Relaxed surfaces of CaIr4Zn8 (I4/mmm)

Miller indices refer to the conventional cell with roughly a = 8.7 Å, c = 5.6 Å. A slab's termination, or an adsorbate's site, needn't be the most stable one. Unless it was free, the lattice is the bulk crystal's, which may come from another functional.

A (100) slab (2 Ca, 8 Ir and 16 Zn atoms), relaxed in RPBE with the first 12 atoms held:
26
Lattice="5.6408 0 0 0 8.7455 0 0 0 22.2471" pbc="T T F"
Ca 0 0 10.364
Zn 2.82 2.029 10.364
Zn 0 2.854 10.364
Zn 0 5.891 10.364
Zn 2.82 6.716 10.364
Zn 2.82 4.373 11.883
Zn 2.82 0 12.393
Ir 1.41 2.186 12.551
Ir 4.231 2.186 12.551
Ir 1.41 6.559 12.551
Ir 4.231 6.559 12.551
Zn 0 4.373 12.708
Zn 0 0 7.465
Zn 0 4.373 7.918
Zn 2.82 0 8.02
Zn 2.82 4.373 8.153
Ir 1.363 2.147 8.285
Ir 4.277 2.147 8.285
Ir 1.363 6.599 8.285
Ir 4.277 6.599 8.285
Zn 0 0 13.246
Zn 2.82 1.326 14.687
Zn 0 2.486 14.741
Ca 2.82 4.373 14.739
Zn 0 6.26 14.741
Zn 2.82 7.419 14.687

A (100) slab (2 Ca, 8 Ir and 16 Zn atoms), relaxed in RPBE with the first 13 atoms held:
26
Lattice="5.6408 0 0 0 8.7455 0 0 0 22.2471" pbc="T T F"
Zn 0 0 6.215
Zn 0 4.373 6.668
Zn 2.82 0 6.77
Zn 2.82 4.373 6.903
Ir 1.363 2.147 7.035
Ir 4.277 2.147 7.035
Ir 1.363 6.599 7.035
Ir 4.277 6.599 7.035
Ca 0 0 9.114
Zn 2.82 2.029 9.114
Zn 0 2.854 9.114
Zn 0 5.891 9.114
Zn 2.82 6.716 9.114
Zn 2.82 4.373 10.646
Zn 2.82 0 11.017
Ir 1.405 2.197 11.329
Ir 4.236 2.197 11.329
Ir 1.405 6.549 11.329
Ir 4.236 6.549 11.329
Zn 0 4.373 11.392
Zn 0 0 12.01
Zn 2.82 1.303 13.401
Zn 2.82 7.443 13.401
Zn 0 2.541 13.507
Ca 2.82 4.373 13.5
Zn 0 6.205 13.507

A (100) slab (2 Ca, 8 Ir and 16 Zn atoms), relaxed in RPBE with the first 13 atoms held:
26
Lattice="5.6408 0 0 0 8.7455 0 0 0 22.2471" pbc="T T F"
Zn 2.82 1.326 6.31
Zn 0 2.486 6.256
Ca 2.82 4.373 6.258
Zn 0 6.26 6.256
Zn 2.82 7.419 6.31
Zn 0 0 7.751
Zn 0 4.373 8.289
Ir 1.41 2.186 8.446
Ir 4.231 2.186 8.446
Ir 1.41 6.559 8.446
Ir 4.231 6.559 8.446
Zn 2.82 0 8.604
Zn 2.82 4.373 9.114
Zn 0 2.876 10.618
Zn 0 5.869 10.618
Ca 0 0 10.694
Zn 2.82 2.077 10.652
Zn 2.82 6.668 10.652
Ir 1.356 2.147 12.72
Ir 4.285 2.147 12.72
Ir 1.356 6.599 12.72
Ir 4.285 6.599 12.72
Zn 2.82 4.373 12.848
Zn 2.82 0 12.983
Zn 0 4.373 13.082
Zn 0 0 13.574

A (100) slab with O added as an adsorbate (4 Ca, 16 Ir, 1 O and 32 Zn atoms), relaxed in RPBE with the first 26 atoms held:
53
Lattice="5.6408 8.7455 0 -5.6408 8.7455 0 0 0 22.2471" pbc="T T F"
Zn 0 0 6.215
Zn 0 8.746 6.215
Zn 0 4.373 6.668
Zn 0 13.118 6.668
Zn -2.82 8.746 6.77
Zn 2.82 8.746 6.77
Zn -2.82 4.373 6.903
Zn 2.82 4.373 6.903
Ir -1.363 2.147 7.035
Ir 1.363 2.147 7.035
Ir -1.363 6.599 7.035
Ir 1.363 6.599 7.035
Ir -1.363 10.892 7.035
Ir 1.363 10.892 7.035
Ir -1.363 15.344 7.035
Ir 1.363 15.344 7.035
Ca 0 0 9.114
Zn 0 2.854 9.114
Zn 0 5.891 9.114
Zn -2.82 6.716 9.114
Zn 2.82 6.716 9.114
Ca 0 8.746 9.114
Zn -2.82 10.775 9.114
Zn 2.82 10.775 9.114
Zn 0 11.6 9.114
Zn 0 14.637 9.114
Zn -2.817 13.119 11.004
Zn 2.817 13.119 11.004
Zn -2.818 8.754 11.069
Zn 2.818 8.754 11.069
Ir -1.394 2.179 11.343
Ir 1.394 2.179 11.343
Ir -1.402 6.578 11.345
Ir 1.402 6.578 11.345
Ir -1.395 10.925 11.304
Ir 1.395 10.925 11.304
Ir -1.396 15.309 11.28
Ir 1.396 15.309 11.28
Zn 0 4.381 11.367
Zn 0 13.118 11.43
Zn 0 17.439 11.931
Zn 0 8.766 12.005
Zn -2.921 7.318 13.378
Zn 2.921 7.318 13.378
Zn -2.765 10.233 13.419
Zn 2.765 10.233 13.419
Zn 0 1.971 13.54
Zn 0 6.619 13.537
Zn 0 11.116 13.496
Zn 0 15.121 13.479
Ca -1.974 4.417 14.061
Ca 1.974 4.417 14.061
O 0 5.012 14.66

A (100) slab with O added as an adsorbate (4 Ca, 16 Ir, 1 O and 32 Zn atoms), relaxed in RPBE with the first 26 atoms held:
53
Lattice="5.6408 8.7455 0 -5.6408 8.7455 0 0 0 22.2471" pbc="T T F"
Zn 0 0 6.215
Zn 0 8.746 6.215
Zn 0 4.373 6.668
Zn 0 13.118 6.668
Zn -2.82 8.746 6.77
Zn 2.82 8.746 6.77
Zn -2.82 4.373 6.903
Zn 2.82 4.373 6.903
Ir -1.363 2.147 7.035
Ir 1.363 2.147 7.035
Ir -1.363 6.599 7.035
Ir 1.363 6.599 7.035
Ir -1.363 10.892 7.035
Ir 1.363 10.892 7.035
Ir -1.363 15.344 7.035
Ir 1.363 15.344 7.035
Ca 0 0 9.114
Zn 0 2.854 9.114
Zn 0 5.891 9.114
Zn -2.82 6.716 9.114
Zn 2.82 6.716 9.114
Ca 0 8.746 9.114
Zn -2.82 10.775 9.114
Zn 2.82 10.775 9.114
Zn 0 11.6 9.114
Zn 0 14.637 9.114
Zn -2.794 4.373 10.904
Zn 2.794 4.373 10.904
Zn -2.82 8.745 11.055
Zn 2.82 8.745 11.055
Ir -1.39 2.171 11.305
Ir 1.39 2.171 11.305
Ir -1.39 6.574 11.306
Ir 1.39 6.574 11.306
Ir -1.406 10.93 11.321
Ir 1.406 10.93 11.321
Ir -1.406 15.305 11.321
Ir 1.406 15.305 11.321
Zn 0 4.373 11.429
Zn 0 13.118 11.36
Zn 0 8.748 12.007
Zn 0 17.489 12.005
Zn -2.79 7.345 13.393
Zn 2.79 7.345 13.393
Zn -2.852 10.145 13.392
Zn 2.852 10.145 13.392
Zn 0 2.426 13.496
Zn 0 6.319 13.497
Zn 0 11.058 13.49
Zn 0 15.183 13.491
Ca -2.175 13.118 13.875
Ca 2.175 13.118 13.875
O 0 13.109 14.307

A (100) slab (4 Ca, 16 Ir and 32 Zn atoms), relaxed in RPBE with the first 26 atoms held:
52
Lattice="5.6408 8.7455 0 -5.6408 8.7455 0 0 0 22.2471" pbc="T T F"
Zn 0 0 6.215
Zn 0 8.746 6.215
Zn 0 4.373 6.668
Zn 0 13.118 6.668
Zn -2.82 8.746 6.77
Zn 2.82 8.746 6.77
Zn -2.82 4.373 6.903
Zn 2.82 4.373 6.903
Ir -1.363 2.147 7.035
Ir 1.363 2.147 7.035
Ir -1.363 6.599 7.035
Ir 1.363 6.599 7.035
Ir -1.363 10.892 7.035
Ir 1.363 10.892 7.035
Ir -1.363 15.344 7.035
Ir 1.363 15.344 7.035
Ca 0 0 9.114
Zn 0 2.854 9.114
Zn 0 5.891 9.114
Zn -2.82 6.716 9.114
Zn 2.82 6.716 9.114
Ca 0 8.746 9.114
Zn -2.82 10.775 9.114
Zn 2.82 10.775 9.114
Zn 0 11.6 9.114
Zn 0 14.637 9.114
Zn -2.82 4.373 10.65
Zn 2.82 4.373 10.65
Zn -2.82 8.745 11.027
Zn 2.82 8.745 11.027
Ir -1.408 2.198 11.328
Ir 1.408 2.198 11.328
Ir -1.408 6.547 11.328
Ir 1.408 6.547 11.328
Ir -1.408 10.944 11.329
Ir 1.408 10.944 11.329
Ir -1.408 15.293 11.329
Ir 1.408 15.293 11.329
Zn 0 4.372 11.392
Zn 0 13.118 11.391
Zn 0 -0.001 12.007
Zn 0 8.746 12.007
Zn -2.819 7.447 13.406
Zn 2.819 7.447 13.406
Zn -2.821 10.043 13.406
Zn 2.821 10.043 13.406
Zn 0 2.528 13.505
Ca -2.82 4.372 13.498
Ca 2.82 4.372 13.498
Zn 0 6.216 13.504
Zn 0 11.277 13.505
Zn 0 14.959 13.505

A (100) slab with OH added as an adsorbate (4 Ca, 1 H, 16 Ir, 1 O and 32 Zn atoms), relaxed in RPBE with the first 26 atoms held:
54
Lattice="5.6408 8.7455 0 -5.6408 8.7455 0 0 0 22.2471" pbc="T T F"
Zn 0 0 6.215
Zn 0 8.746 6.215
Zn 0 4.373 6.668
Zn 0 13.118 6.668
Zn -2.82 8.746 6.77
Zn 2.82 8.746 6.77
Zn -2.82 4.373 6.903
Zn 2.82 4.373 6.903
Ir -1.363 2.147 7.035
Ir 1.363 2.147 7.035
Ir -1.363 6.599 7.035
Ir 1.363 6.599 7.035
Ir -1.363 10.892 7.035
Ir 1.363 10.892 7.035
Ir -1.363 15.344 7.035
Ir 1.363 15.344 7.035
Ca 0 0 9.114
Zn 0 2.854 9.114
Zn 0 5.891 9.114
Zn -2.82 6.716 9.114
Zn 2.82 6.716 9.114
Ca 0 8.746 9.114
Zn -2.82 10.775 9.114
Zn 2.82 10.775 9.114
Zn 0 11.6 9.114
Zn 0 14.637 9.114
Zn -2.802 13.119 10.795
Zn 2.802 13.119 10.795
Zn -2.814 8.75 11.053
Zn 2.814 8.75 11.053
Zn 0 4.372 11.317
Ir -1.41 10.944 11.319
Ir 1.41 10.944 11.319
Ir -1.409 15.297 11.308
Ir 1.409 15.297 11.308
Ir -1.399 2.191 11.353
Ir 1.399 2.191 11.353
Ir -1.401 6.551 11.354
Ir 1.401 6.551 11.354
Zn 0 13.121 11.42
Zn 0 17.422 11.946
Zn 0 8.807 11.989
Zn -2.887 7.417 13.404
Zn 2.887 7.417 13.404
Zn -2.772 10.132 13.433
Zn 2.772 10.132 13.433
Zn 0 1.96 13.547
Zn 0 6.731 13.533
Zn 0 11.225 13.499
Zn 0 15.03 13.492
Ca -2.173 4.411 13.67
Ca 2.173 4.411 13.67
O 0 4.892 14.693
H 0 5.034 15.655

A (100) slab with OH added as an adsorbate (4 Ca, 1 H, 16 Ir, 1 O and 32 Zn atoms), relaxed in RPBE with the first 26 atoms held:
54
Lattice="5.6408 8.7455 0 -5.6408 8.7455 0 0 0 22.2471" pbc="T T F"
Zn 0 0 6.215
Zn 0 8.746 6.215
Zn 0 4.373 6.668
Zn 0 13.118 6.668
Zn -2.82 8.746 6.77
Zn 2.82 8.746 6.77
Zn -2.82 4.373 6.903
Zn 2.82 4.373 6.903
Ir -1.363 2.147 7.035
Ir 1.363 2.147 7.035
Ir -1.363 6.599 7.035
Ir 1.363 6.599 7.035
Ir -1.363 10.892 7.035
Ir 1.363 10.892 7.035
Ir -1.363 15.344 7.035
Ir 1.363 15.344 7.035
Ca 0 0 9.114
Zn 0 2.854 9.114
Zn 0 5.891 9.114
Zn -2.82 6.716 9.114
Zn 2.82 6.716 9.114
Ca 0 8.746 9.114
Zn -2.82 10.775 9.114
Zn 2.82 10.775 9.114
Zn 0 11.6 9.114
Zn 0 14.637 9.114
Zn -2.784 13.123 10.584
Zn 2.821 13.114 10.765
Zn 2.827 8.734 11.041
Zn -2.835 8.764 11.002
Ir -1.401 2.173 11.307
Ir 1.409 2.23 11.35
Ir 1.416 6.522 11.312
Ir -1.398 6.554 11.297
Ir -1.401 10.949 11.288
Zn -0.028 4.372 11.398
Ir -4.216 6.566 11.355
Ir 1.413 10.931 11.359
Zn 0.023 13.119 11.436
Ir -1.397 15.287 11.376
Zn 0.023 8.708 11.976
Zn -5.608 8.763 12.017
Ca 2.708 4.369 13.397
Zn 2.801 7.435 13.416
Zn -2.667 7.531 13.35
Zn -2.803 10.076 13.413
Zn 2.855 10.085 13.417
Zn -0.059 2.507 13.513
Zn -0.006 6.267 13.496
Zn -0.071 10.974 13.491
Zn -0.037 15.118 13.515
Ca 2.648 13.197 13.695
O 1.014 14.157 14.921
H 0.678 14.175 15.829

A (100) slab with OH added as an adsorbate (4 Ca, 1 H, 16 Ir, 1 O and 32 Zn atoms), relaxed in RPBE with the first 26 atoms held:
54
Lattice="5.6408 8.7455 0 -5.6408 8.7455 0 0 0 22.2471" pbc="T T F"
Zn 0 0 6.215
Zn 0 8.746 6.215
Zn 0 4.373 6.668
Zn 0 13.118 6.668
Zn -2.82 8.746 6.77
Zn 2.82 8.746 6.77
Zn -2.82 4.373 6.903
Zn 2.82 4.373 6.903
Ir -1.363 2.147 7.035
Ir 1.363 2.147 7.035
Ir -1.363 6.599 7.035
Ir 1.363 6.599 7.035
Ir -1.363 10.892 7.035
Ir 1.363 10.892 7.035
Ir -1.363 15.344 7.035
Ir 1.363 15.344 7.035
Ca 0 0 9.114
Zn 0 2.854 9.114
Zn 0 5.891 9.114
Zn -2.82 6.716 9.114
Zn 2.82 6.716 9.114
Ca 0 8.746 9.114
Zn -2.82 10.775 9.114
Zn 2.82 10.775 9.114
Zn 0 11.6 9.114
Zn 0 14.637 9.114
Zn 2.809 4.373 10.595
Zn 2.796 13.118 10.718
Zn 2.826 8.733 11.031
Zn -2.815 8.758 11.031
Ir 1.399 2.211 11.317
Ir 1.399 6.534 11.317
Ir 1.392 10.916 11.298
Ir 1.392 15.32 11.298
Zn -0.018 4.373 11.361
Ir -1.423 6.548 11.358
Ir 4.218 10.943 11.358
Ir -1.408 10.955 11.353
Zn 0.019 13.118 11.387
Ir -1.408 15.281 11.353
Zn -0.026 8.748 12.016
Zn 5.615 8.743 12.016
Zn -2.869 7.449 13.389
Zn 2.752 7.42 13.413
Zn 2.772 10.042 13.389
Zn -2.889 10.071 13.413
Ca -2.698 13.118 13.403
Zn 0.038 2.428 13.494
Zn 0.038 6.317 13.494
Zn 0.055 11.26 13.512
Zn 0.055 14.976 13.512
Ca -2.644 4.373 13.603
O -0.537 4.373 14.598
H -0.323 4.373 15.547

A (100) slab with CO added as an adsorbate (1 C, 2 Ca, 8 Ir, 1 O and 16 Zn atoms), relaxed in RPBE with the first 13 atoms held:
28
Lattice="5.6408 0 0 0 8.7455 0 0 0 22.2471" pbc="T T F"
Zn 2.82 1.326 6.31
Zn 0 2.486 6.256
Ca 2.82 4.373 6.258
Zn 0 6.26 6.256
Zn 2.82 7.419 6.31
Zn 0 0 7.751
Zn 0 4.373 8.289
Ir 1.41 2.186 8.446
Ir 4.231 2.186 8.446
Ir 1.41 6.559 8.446
Ir 4.231 6.559 8.446
Zn 2.82 0 8.604
Zn 2.82 4.373 9.114
Zn 0 2.912 10.603
Zn 0 5.859 10.608
Zn 2.82 6.685 10.632
Zn 2.82 2.103 10.695
Ca 0 8.737 10.689
Zn 2.82 4.49 12.705
Ir 1.341 6.635 12.686
Ir 4.3 6.635 12.686
Ir 1.348 2.194 12.833
Ir 4.292 2.194 12.833
Zn 2.82 8.717 12.823
Zn 0 4.431 13.136
Zn 0 0.006 13.603
C 2.82 2.221 14.25
O 2.82 2.273 15.443

A (100) slab with CO added as an adsorbate (1 C, 2 Ca, 8 Ir, 1 O and 16 Zn atoms), relaxed in RPBE with the first 13 atoms held:
28
Lattice="5.6408 0 0 0 8.7455 0 0 0 22.2471" pbc="T T F"
Zn 2.82 1.326 6.31
Zn 0 2.486 6.256
Ca 2.82 4.373 6.258
Zn 0 6.26 6.256
Zn 2.82 7.419 6.31
Zn 0 0 7.751
Zn 0 4.373 8.289
Ir 1.41 2.186 8.446
Ir 4.231 2.186 8.446
Ir 1.41 6.559 8.446
Ir 4.231 6.559 8.446
Zn 2.82 0 8.604
Zn 2.82 4.373 9.114
Zn 2.824 2.058 10.629
Zn 5.619 2.878 10.614
Zn 5.599 5.895 10.629
Ca 0.081 0.013 10.676
Zn 2.852 6.642 10.684
Ir 1.354 2.113 12.683
Ir 4.254 2.115 12.698
Ir 1.317 6.573 12.687
Zn 2.775 4.313 12.773
Zn 2.792 8.728 12.916
Zn 5.637 4.312 13.045
Ir 4.227 6.527 13.023
Zn 5.634 0.013 13.546
C 3.908 6.458 14.843
O 3.708 6.399 15.992

A (100) slab with CO2H added as an adsorbate (1 C, 2 Ca, 1 H, 8 Ir, 2 O and 16 Zn atoms), relaxed in RPBE with the first 13 atoms held:
30
Lattice="5.6408 0 0 0 8.7455 0 0 0 22.2471" pbc="T T F"
Zn 0 0 6.215
Zn 0 4.373 6.668
Zn 2.82 0 6.77
Zn 2.82 4.373 6.903
Ir 1.363 2.147 7.035
Ir 4.277 2.147 7.035
Ir 1.363 6.599 7.035
Ir 4.277 6.599 7.035
Ca 0 0 9.114
Zn 2.82 2.029 9.114
Zn 0 2.854 9.114
Zn 0 5.891 9.114
Zn 2.82 6.716 9.114
Zn 2.819 4.365 10.73
Zn 2.821 0.008 10.984
Ir 4.237 2.19 11.298
Ir 1.424 6.541 11.347
Ir 1.41 2.192 11.355
Ir 4.218 6.534 11.355
Zn 0.004 4.37 11.452
Zn 0.015 8.718 11.982
Zn 2.834 7.541 13.334
Zn 2.845 1.374 13.424
Zn 5.585 2.234 13.491
Zn 5.611 6.396 13.48
Ca 2.799 4.443 13.653
C 0.321 5.424 15.257
O 1.411 4.883 15.542
O 4.919 5.256 16.127
H 5.236 4.698 16.875

A (100) slab with CO2H added as an adsorbate (1 C, 2 Ca, 1 H, 8 Ir, 2 O and 16 Zn atoms), relaxed in RPBE with the first 13 atoms held:
30
Lattice="5.6408 0 0 0 8.7455 0 0 0 22.2471" pbc="T T F"
Zn 0 0 6.215
Zn 0 4.373 6.668
Zn 2.82 0 6.77
Zn 2.82 4.373 6.903
Ir 1.363 2.147 7.035
Ir 4.277 2.147 7.035
Ir 1.363 6.599 7.035
Ir 4.277 6.599 7.035
Ca 0 0 9.114
Zn 2.82 2.029 9.114
Zn 0 2.854 9.114
Zn 0 5.891 9.114
Zn 2.82 6.716 9.114
Zn 2.822 4.382 10.792
Zn 2.819 8.736 10.986
Ir 1.42 2.206 11.341
Ir 4.217 2.201 11.347
Ir 1.401 6.557 11.312
Ir 4.233 6.559 11.343
Zn 5.636 4.377 11.453
Zn 5.633 0.033 11.969
Zn 2.812 1.212 13.333
Zn 2.803 7.35 13.425
Zn 0.019 2.315 13.469
Zn 0.024 6.583 13.495
Ca 2.815 4.29 13.763
C 5.47 3.466 15.159
O 4.415 3.99 15.562
O 1.014 3.897 15.757
H 0.783 4.584 16.426

A (100) slab (2 Ca, 8 Ir and 16 Zn atoms), relaxed in RPBE with the first 13 atoms held:
26
Lattice="5.6408 0 0 0 8.7455 0 0 0 22.2471" pbc="T T F"
Zn 0 0 6.215
Zn 0 4.373 6.668
Zn 2.82 0 6.77
Zn 2.82 4.373 6.903
Ir 1.363 2.147 7.035
Ir 4.277 2.147 7.035
Ir 1.363 6.599 7.035
Ir 4.277 6.599 7.035
Ca 0 0 9.114
Zn 2.82 2.029 9.114
Zn 0 2.854 9.114
Zn 0 5.891 9.114
Zn 2.82 6.716 9.114
Zn 2.82 4.373 10.672
Zn 2.82 0 11.016
Ir 1.403 2.196 11.33
Ir 4.237 2.196 11.331
Ir 1.403 6.55 11.33
Ir 4.237 6.549 11.331
Zn 0 4.373 11.381
Zn 5.64 0 12.01
Zn 2.819 1.3 13.399
Zn 2.82 7.446 13.399
Zn 0 2.577 13.51
Ca 2.82 4.373 13.526
Zn 0.001 6.167 13.51

A (100) slab with CO added as an adsorbate (1 C, 4 Ca, 16 Ir, 1 O and 32 Zn atoms), relaxed in RPBE with the first 26 atoms held:
54
Lattice="5.6408 8.7455 0 -5.6408 8.7455 0 0 0 22.2471" pbc="T T F"
Zn 0 2.486 6.256
Ca -2.82 4.373 6.258
Ca 2.82 4.373 6.258
Zn 0 6.26 6.256
Zn -2.82 7.419 6.31
Zn 2.82 7.419 6.31
Zn -2.82 10.072 6.31
Zn 2.82 10.072 6.31
Zn 0 11.231 6.256
Zn 0 15.005 6.256
Zn 0 0 7.751
Zn 0 8.746 7.751
Zn 0 4.373 8.289
Zn 0 13.118 8.289
Ir -1.41 2.186 8.446
Ir 1.41 2.186 8.446
Ir -4.231 6.559 8.446
Ir -1.41 6.559 8.446
Ir 1.41 6.559 8.446
Ir 4.231 6.559 8.446
Ir -1.41 10.932 8.446
Ir 1.41 10.932 8.446
Zn -2.82 8.746 8.604
Zn 2.82 8.746 8.604
Zn -2.82 4.373 9.114
Zn 2.82 4.373 9.114
Zn 0.004 2.881 10.61
Zn 0.003 5.853 10.604
Zn -2.82 6.662 10.649
Zn -2.82 10.809 10.64
Zn 2.821 10.827 10.636
Zn -0.004 11.626 10.61
Zn -0.002 14.599 10.605
Zn 2.821 6.639 10.714
Ca -5.601 8.751 10.693
Ca -0.039 8.751 10.693
Ir 1.358 2.123 12.701
Ir -1.355 2.161 12.693
Ir -1.306 6.601 12.685
Ir -1.357 10.868 12.701
Ir 1.355 10.907 12.693
Zn -2.82 13.03 12.735
Ir 1.306 15.346 12.686
Zn -2.82 4.395 12.791
Ir 1.36 6.59 12.869
Zn 2.821 8.815 12.856
Ir -1.36 15.336 12.869
Zn -2.82 8.718 12.98
Zn -0.005 4.35 13.085
Zn 0.006 13.096 13.085
Zn 0.014 0.029 13.595
Zn -0.014 8.774 13.594
C 2.821 6.566 14.277
O 2.82 6.521 15.474

A (100) slab with CO added as an adsorbate (1 C, 4 Ca, 16 Ir, 1 O and 32 Zn atoms), relaxed in RPBE with the first 26 atoms held:
54
Lattice="5.6408 8.7455 0 -5.6408 8.7455 0 0 0 22.2471" pbc="T T F"
Zn 0 2.486 6.256
Ca -2.82 4.373 6.258
Ca 2.82 4.373 6.258
Zn 0 6.26 6.256
Zn -2.82 7.419 6.31
Zn 2.82 7.419 6.31
Zn -2.82 10.072 6.31
Zn 2.82 10.072 6.31
Zn 0 11.231 6.256
Zn 0 15.005 6.256
Zn 0 0 7.751
Zn 0 8.746 7.751
Zn 0 4.373 8.289
Zn 0 13.118 8.289
Ir -1.41 2.186 8.446
Ir 1.41 2.186 8.446
Ir -4.231 6.559 8.446
Ir -1.41 6.559 8.446
Ir 1.41 6.559 8.446
Ir 4.231 6.559 8.446
Ir -1.41 10.932 8.446
Ir 1.41 10.932 8.446
Zn -2.82 8.746 8.604
Zn 2.82 8.746 8.604
Zn -2.82 4.373 9.114
Zn 2.82 4.373 9.114
Zn -0.036 2.83 10.636
Zn -0.007 5.891 10.613
Zn -2.818 6.666 10.642
Zn 2.825 6.689 10.636
Zn -2.827 10.825 10.633
Zn -0.007 11.648 10.601
Zn -0.012 14.595 10.618
Ca -5.56 8.707 10.678
Ca 0.009 8.771 10.695
Zn 2.858 10.856 10.713
Ir 1.37 2.16 12.695
Ir -1.369 6.602 12.707
Ir 1.359 6.623 12.694
Ir 4.274 6.636 12.703
Ir -1.391 10.911 12.701
Ir 1.27 10.899 12.699
Ir 1.356 15.359 12.704
Zn 2.819 4.404 12.812
Zn 2.779 13.146 12.796
Zn 2.79 8.767 12.914
Zn -2.818 8.749 12.991
Ir -1.352 2.2 13.055
Zn 0.037 4.414 13.078
Zn -0.035 13.151 13.078
Zn -5.604 8.733 13.573
Zn -0.036 8.737 13.581
C 3.729 10.997 14.816
O 3.422 11.045 15.942

A (100) slab (3 Ca, 12 Ir and 24 Zn atoms), relaxed in r2SCAN with the first 13 atoms held:
39
Lattice="5.5753 0 0 0 8.5466 0 0 0 26.3547" pbc="T T F"
Zn 2.788 4.273 11.783
Zn 2.788 0 12.288
Ir 1.394 2.137 12.435
Ir 4.181 2.137 12.435
Ir 1.394 6.41 12.435
Ir 4.181 6.41 12.435
Zn 0 4.273 12.581
Zn 0 0 13.086
Zn 2.788 1.485 14.571
Zn 0 2.283 14.571
Ca 2.788 4.273 14.571
Zn 0 6.263 14.571
Zn 2.788 7.061 14.571
Zn 0 0 7.417
Zn 0 4.273 7.928
Zn 2.788 0 7.985
Zn 2.788 4.273 8.129
Ir 1.342 2.097 8.251
Ir 4.233 2.097 8.251
Ir 1.342 6.449 8.251
Ir 4.233 6.449 8.251
Ca 0 0 10.222
Zn 2.788 2.022 10.277
Zn 0 2.83 10.308
Zn 0 5.717 10.308
Zn 2.788 6.525 10.277
Zn 0 0 16.106
Zn 0 4.273 16.388
Ir 1.398 2.13 16.715
Ir 4.178 2.13 16.715
Ir 1.398 6.417 16.715
Ir 4.178 6.417 16.715
Zn 2.788 0 16.833
Zn 2.788 4.273 17.404
Zn 0 3.012 18.729
Zn 0 5.535 18.729
Zn 2.788 1.858 18.839
Zn 2.788 6.688 18.839
Ca 0 0 18.935

A (111) slab (5 Ca, 20 Ir and 40 Zn atoms), relaxed in r2SCAN with the first 24 atoms held:
65
Lattice="10.2043 0 0 -3.0461 9.7391 0 0 0 24.5524" pbc="T T F"
Zn 0.144 1.641 10.513
Zn 5.635 9.112 10.513
Ir -0.495 4.114 10.583
Ir 4.607 4.114 10.583
Ir -2.018 8.983 10.583
Ir 3.084 8.983 10.583
Zn -1.134 6.587 10.654
Zn 0.533 8.855 10.654
Zn 2.056 3.542 10.896
Zn 4.391 6.719 10.896
Ca 7.158 2.239 11.608
Zn 2.056 0.935 12.32
Zn 6.879 7.498 12.32
Ir 4.607 0.364 12.632
Ir 9.709 0.364 12.632
Ir 3.084 5.233 12.632
Ir 8.186 5.233 12.632
Zn 0.533 5.362 12.562
Zn 2.2 7.63 12.562
Zn 3.968 2.837 12.703
Zn 5.635 5.105 12.703
Zn -0.711 2.969 12.945
Zn 4.112 9.531 12.945
Ca -0.99 8.228 13.657
Ca 9.842 0.266 7.554
Zn -0.486 5.327 8.237
Zn 1.929 8.612 8.237
Zn 3.523 3.027 8.454
Zn 5.321 5.473 8.454
Zn 6.955 0.66 8.583
Ir 1.018 2.928 8.621
Zn 8.604 2.904 8.583
Ir -0.44 7.824 8.596
Ir 4.668 7.893 8.621
Zn 2.298 0.687 8.719
Zn 7.189 7.341 8.719
Ir 6.133 2.992 8.765
Ca 2.117 5.944 9.279
Zn 4.77 1.46 10.269
Zn 7.188 4.751 10.269
Zn 5.616 1.627 14.591
Zn 7.282 3.894 14.591
Zn 2.266 3.969 14.623
Zn 4.047 6.392 14.623
Ir 3.021 1.48 14.661
Ir 8.166 1.499 14.677
Ir 1.482 6.411 14.699
Ir 6.648 6.414 14.661
Zn 0.5 1.405 14.772
Zn 5.966 8.842 14.772
Zn -1.084 5.752 14.984
Zn 1.345 9.057 14.984
Ir -0.067 7.55 16.474
Ir 6.652 2.611 16.631
Ir 1.619 2.739 16.65
Ir 5.028 7.376 16.65
Zn 7.307 0.073 16.687
Zn 2.148 0.158 16.707
Zn 9.269 2.744 16.687
Zn 7.649 7.642 16.707
Zn 4.197 2.279 16.776
Zn 0.599 5.015 16.776
Zn 6.236 5.053 16.776
Zn 2.551 7.67 16.776
Ca 3.455 4.961 17.819

A (321) slab (5 Ca, 20 Ir and 40 Zn atoms), relaxed in r2SCAN with the first 19 atoms held:
65
Lattice="6.6553 0 0 0.8172 14.0254 0 0 0 25.9272" pbc="T T F"
Zn 3.263 11.667 11.215
Zn 6.11 6.163 11.54
Ir 2.16 2.284 11.873
Ir 2.569 9.297 11.873
Zn 5.682 12.431 12.205
Zn 1.875 6.927 12.53
Zn 4.21 1.146 12.889
Zn 2.607 13.921 12.917
Ir 0.992 4.569 12.964
Ca 4.32 4.569 12.964
Zn 4.43 7.991 13.038
Zn 6.85 9.241 13.01
Ir 1.401 11.581 12.964
Zn 6.766 2.21 13.397
Zn 3.775 10.732 13.722
Ir 6.48 6.853 14.054
Ir 6.889 13.866 14.054
Zn 2.53 2.974 14.387
Zn 6.195 11.496 14.712
Ir 0.475 0.134 7.847
Zn 3.873 3.337 7.985
Zn 7.266 11.808 8.124
Ca 3.228 9.811 8.271
Zn 0.53 4.548 8.452
Zn 4.717 0.028 8.573
Zn 2.796 5.741 8.638
Ir 6.067 2.253 8.688
Zn 3.179 12.878 8.694
Ir 6.506 9.457 8.784
Zn 5.695 7.127 9.009
Zn 1.92 1.698 9.256
Ir 4.96 4.791 9.718
Ir 5.229 11.667 9.662
Zn 1.502 7.934 9.854
Zn 4.241 2.37 10.407
Ca 0.02 0.017 10.691
Ir 3.696 6.967 10.74
Zn 4.821 9.287 10.652
Zn 0.692 10.63 10.751
Ir 4.164 14.01 10.813
Zn 6.748 3.389 10.86
Zn 2.499 4.636 10.87
Ir 4.885 2.195 15.107
Zn 6.145 4.492 15.089
Zn 1.856 5.688 15.094
Ca 1.98 9.079 15.204
Ir 5.381 9.146 15.167
Zn 2.141 12.561 15.171
Zn 4.691 13.825 15.36
Zn 4.398 6.81 15.53
Zn 0.471 1.203 15.896
Ir 3.783 4.404 16.197
Ir 4.164 11.45 16.308
Zn 6.803 7.422 16.666
Zn 3.154 2.045 16.97
Ir 2.541 6.825 17.202
Zn 6.36 10.441 17.172
Ir 2.913 13.77 17.196
Zn 3.869 9.019 17.318
Zn 5.744 3.216 17.41
Zn 1.627 4.321 17.624
Zn 2.025 11.398 17.632
Ca 6.282 13.618 17.83
Zn 4.759 5.851 17.998
Ir 1.003 1.88 18.18
